Relaxed point defects in AlSiTe (R-3m)

Each is one defect in a periodic cell, named by the atoms that it adds and removes. Nearby atoms may have rearranged, and its site needn't be the most stable one. Unless it was free, the lattice is the bulk crystal's, which may come from another functional.

Al in place of one Si atom (Al33Si31Te32, charge -1), relaxed in r2SCAN+rVV10:
96
Lattice="7.9867 -4.6111 -11.7828 0 9.2223 -11.7828 7.9867 4.6111 11.7828" pbc="T T T"
Te 7.994 4.606 -19.493
Te 7.979 2.285 -15.941
Te 5.958 5.785 -15.949
Te 10.005 5.789 -15.943
Al 7.98 -2.298 -14.576
Al 6.007 1.174 -14.577
Al 9.955 1.178 -14.577
Al 4.014 4.63 -14.578
Al 7.981 4.622 -14.619
Al 11.949 4.628 -14.578
Al 5.988 8.047 -14.579
Al 1.993 8.076 -14.576
Al 9.977 8.052 -14.578
Al 13.971 8.078 -14.576
Si 7.987 -2.3 -12.149
Si 5.968 1.146 -12.146
Si 9.999 1.153 -12.147
Si 3.983 4.597 -12.147
Al 7.985 4.615 -12.113
Si 11.99 4.6 -12.147
Si 2.006 8.066 -12.148
Si 5.999 8.088 -12.148
Si 9.981 8.095 -12.146
Si 13.973 8.069 -12.149
Si 7.988 0.007 -11.426
Si 5.933 3.421 -11.406
Si 10.044 3.425 -11.403
Si 4.007 6.91 -11.425
Si 11.975 6.914 -11.426
Si 7.992 6.988 -11.406
Al 7.995 0.009 -9.001
Al 5.957 3.428 -9.001
Al 10.031 3.43 -8.998
Al 4.013 6.905 -9.001
Al 11.976 6.904 -9.001
Al 7.996 6.959 -9.001
Te 6.004 -1.155 -7.702
Te 9.986 -1.155 -7.705
Te 7.994 2.31 -7.714
Te 2.01 5.762 -7.703
Te 6.008 5.753 -7.719
Te 9.983 5.754 -7.713
Te 13.979 5.762 -7.705
Te 4.001 9.211 -7.703
Te 11.989 9.21 -7.701
Te 3.978 2.289 -7.64
Te 12.008 2.289 -7.639
Te 7.993 9.243 -7.64
Te 3.992 0.013 -4.076
Te 7.982 0.006 -4.083
Te 11.974 0.014 -4.079
Te 1.996 3.466 -4.075
Te 5.986 3.466 -4.08
Te 9.978 3.467 -4.079
Te 13.966 3.463 -4.078
Te 3.987 6.923 -4.084
Te 7.982 6.925 -4.08
Te 11.978 6.923 -4.082
Te 5.986 10.379 -4.076
Te 9.976 10.377 -4.076
Al 3.989 2.314 -2.78
Al 7.981 2.307 -2.787
Al 11.974 2.314 -2.781
Al 5.98 5.774 -2.788
Al 9.983 5.775 -2.787
Al 7.981 9.23 -2.78
Si 7.986 2.31 -0.358
Si 11.973 2.311 -0.351
Si 5.987 5.767 -0.359
Si 9.981 5.764 -0.359
Si 4.002 2.312 -0.35
Si 7.987 9.214 -0.349
Si 2 1.152 0.359
Si 5.986 1.154 0.363
Si 9.992 1.159 0.368
Si 13.978 1.154 0.36
Si 3.989 4.607 0.363
Si 7.985 4.614 0.371
Si 11.98 4.604 0.367
Si 5.994 8.077 0.363
Si 9.981 8.074 0.363
Si 7.99 11.528 0.359
Al 6.009 1.141 2.795
Al 9.981 1.141 2.8
Al 2.011 1.15 2.787
Al 13.978 1.151 2.788
Al 4 4.621 2.795
Al 7.996 4.605 2.801
Al 11.989 4.619 2.8
Al 5.985 8.058 2.795
Al 10.002 8.059 2.795
Al 7.995 11.515 2.787
Te 5.993 3.453 4.084
Te 9.997 3.451 4.09
Te 7.994 6.916 4.085
Te 7.983 4.617 7.694
